Relaxed structures: R-3m KLuS2(10-14) on Pm-3m SrTiO3(110)

2 cells of KLuS2(10-14) on 3 of SrTiO3(110), with [1-210] along [001]; the film is strained by −0.7% and −3.2% in the plane and +1.0% along its normal. The learned potential PET-MAD placed the film on the substrate, for up to three pairs of terminations. DFT then relaxed up to 6 Å on each side of the interface, with the rest of the substrate held and the rest of the film rigid, and the same atoms of each slab alone.

The interface (14 K, 14 Lu, 63 O, 28 S, 21 Sr and 21 Ti atoms), relaxed in r2SCAN+rVV10:
161
Lattice="3.902 0 0 0 16.5547 0 0 0 51.84" pbc="T T F"
O 1.954 4.438 6.585
O 1.954 9.956 6.585
O 1.954 15.475 6.585
O 0.002 2.602 7.49
O 0.002 8.12 7.49
O 0.002 13.638 7.49
Ti 1.952 3.034 7.614
Ti 1.952 8.552 7.614
Ti 1.952 14.07 7.614
Sr 0.001 0.075 7.667
Sr 0.001 5.593 7.667
Sr 0.001 11.111 7.667
O 1.952 1.203 8.903
O 1.952 6.721 8.903
O 1.952 12.239 8.903
O 1.95 3.964 9.164
O 1.95 9.482 9.164
O 1.95 15.001 9.164
Ti 1.953 0.065 10.391
Sr 0.001 2.793 10.437
O 0 5.502 10.399
Ti 1.953 5.583 10.391
Sr 0.001 8.312 10.437
O 0 11.02 10.399
Ti 1.953 11.102 10.391
Sr 0.001 13.83 10.437
O 0 16.538 10.399
O 1.951 1.38 11.784
O 1.951 4.139 11.784
O 1.951 6.898 11.784
O 1.951 9.657 11.784
O 1.951 12.416 11.784
O 1.951 15.175 11.784
Sr 0 0 13.163
O 0 2.759 13.163
Ti 1.951 2.759 13.163
Sr 0 5.518 13.163
O 0 8.277 13.163
Ti 1.951 8.277 13.163
Sr 0 11.037 13.163
O 0 13.796 13.163
Ti 1.951 13.796 13.163
O 1.951 1.38 14.543
O 1.951 4.139 14.543
O 1.951 6.898 14.543
O 1.951 9.657 14.543
O 1.951 12.416 14.543
O 1.951 15.175 14.543
O 0 0 15.922
Ti 1.951 0 15.922
Sr 0 2.759 15.922
O 0 5.518 15.922
Ti 1.951 5.518 15.922
Sr 0 8.277 15.922
O 0 11.037 15.922
Ti 1.951 11.037 15.922
Sr 0 13.796 15.922
O 1.951 1.38 17.302
O 1.951 4.139 17.302
O 1.951 6.898 17.302
O 1.951 9.657 17.302
O 1.951 12.416 17.302
O 1.951 15.175 17.302
Sr 0 0 18.681
O 0 2.759 18.681
Ti 1.951 2.759 18.681
Sr 0 5.518 18.681
O 0 8.277 18.681
Ti 1.951 8.277 18.681
Sr 0 11.037 18.681
O 0 13.796 18.681
Ti 1.951 13.796 18.681
O 1.952 4.19 19.99
O 1.951 9.668 20.011
O 1.955 15.218 19.952
O 1.954 1.437 20.143
O 1.95 12.432 20.138
O 1.952 6.959 20.183
Sr 3.899 2.808 21.275
Sr 3.901 8.272 21.41
O 0 10.95 21.439
Sr 3.899 13.799 21.366
O 0.007 16.539 21.375
Ti 1.923 16.537 21.445
O 0.001 5.519 21.454
Ti 1.948 5.578 21.519
Ti 1.95 11.051 21.453
O 1.952 14.884 22.498
O 1.952 3.906 22.593
O 1.95 9.368 22.696
O 1.951 12.086 23.001
O 1.955 0.93 23.084
O 1.953 6.552 23.149
O 0.002 2.527 23.884
Ti 1.951 2.685 23.904
O 0 13.695 23.942
Ti 1.95 13.932 24.044
Ti 1.949 8.426 24.218
Sr 0 11.08 24.241
Sr 0 5.245 24.424
O 0.002 8.05 24.353
Sr 3.901 16.518 24.439
O 1.951 15.278 25.175
O 1.954 3.675 25.389
O 1.952 9.854 25.362
S 0.003 12.547 26.89
Lu 1.954 10.805 27.435
S 0.003 1.137 27.483
Lu 1.954 3.076 27.464
S 0.003 4.839 27.48
K 1.954 15.057 27.649
K 1.954 6.998 27.752
S 0.003 9.13 27.885
S 1.955 2.893 30.189
S 1.954 11.189 30.154
Lu 0.004 1.126 30.368
K 0.004 13.482 30.394
K 0.004 5.24 30.528
Lu 0.004 9.395 30.481
S 1.955 15.862 30.632
S 1.955 7.583 30.73
S 0.005 1.219 33.132
S 0.005 9.496 33.132
K 1.956 3.531 33.352
Lu 1.954 7.668 33.352
K 1.956 11.808 33.352
Lu 1.954 15.945 33.352
S 0.003 5.841 33.575
S 0.003 14.118 33.575
S 1.956 7.75 36.045
S 1.956 16.028 36.045
K 0.005 1.785 36.265
Lu 0.003 5.922 36.265
K 0.005 10.062 36.265
Lu 0.003 14.199 36.265
S 1.954 4.095 36.488
S 1.954 12.373 36.488
S 0.005 6.005 38.959
S 0.005 14.282 38.959
K 1.956 0.039 39.178
Lu 1.954 4.176 39.179
K 1.956 8.317 39.178
Lu 1.954 12.454 39.179
S 0.003 2.35 39.401
S 0.003 10.627 39.401
S 1.956 4.244 41.895
S 1.956 12.521 41.895
Lu 0.003 2.455 42.099
K 0.006 6.534 42.12
Lu 0.003 10.732 42.099
K 0.006 14.811 42.12
S 1.954 0.6 42.194
S 1.954 8.877 42.194
Lu 1.954 0.532 44.772
S 0.006 2.394 44.793
Lu 1.954 8.81 44.772
S 0.006 10.671 44.793
K 1.959 4.752 45.245
S 0.003 7.143 45.224
K 1.959 13.029 45.245
S 0.003 15.421 45.224

The strained slab of R-3m KLuS2(10-14) alone (14 K, 14 Lu and 28 S atoms), relaxed in r2SCAN+rVV10:
56
Lattice="3.902 0 0 0 16.5547 0 0 0 32" pbc="T T F"
S 0.005 4.645 7.037
K 1.956 7.053 7.003
S 0.005 12.923 7.036
K 1.957 15.331 7.004
S 0.005 1.138 7.478
Lu 1.956 2.978 7.501
S 0.005 9.416 7.478
Lu 1.956 11.255 7.501
S 1.956 2.928 10.065
S 1.955 11.205 10.064
Lu 0.004 1.085 10.178
K 0.005 5.286 10.154
Lu 0.004 9.362 10.178
K 0.004 13.564 10.153
S 1.955 7.588 10.379
S 1.955 15.866 10.379
S 0.004 1.194 12.869
S 0.004 9.472 12.869
K 1.956 3.506 13.089
Lu 1.954 7.643 13.089
K 1.956 11.784 13.089
Lu 1.954 15.921 13.089
S 0.003 5.817 13.312
S 0.003 14.094 13.312
S 1.955 7.726 15.783
S 1.955 16.003 15.783
K 0.004 1.761 16.002
Lu 0.003 5.898 16.003
K 0.004 10.038 16.002
Lu 0.003 14.175 16.003
S 1.954 4.071 16.225
S 1.954 12.348 16.225
S 0.004 5.98 18.696
S 0.004 14.258 18.696
K 1.956 0.015 18.916
Lu 1.954 4.152 18.916
K 1.956 8.292 18.916
Lu 1.954 12.429 18.916
S 0.003 2.325 19.139
S 0.003 10.603 19.139
S 1.956 4.22 21.632
S 1.956 12.497 21.632
Lu 0.003 2.43 21.837
Lu 0.003 10.708 21.837
S 1.954 0.576 21.931
K 0.006 6.51 21.857
S 1.954 8.853 21.931
K 0.006 14.787 21.857
Lu 1.953 0.508 24.51
S 0.006 2.369 24.531
Lu 1.953 8.786 24.51
S 0.006 10.647 24.531
K 1.959 4.727 24.983
S 0.003 7.119 24.962
K 1.959 13.005 24.983
S 0.003 15.396 24.962
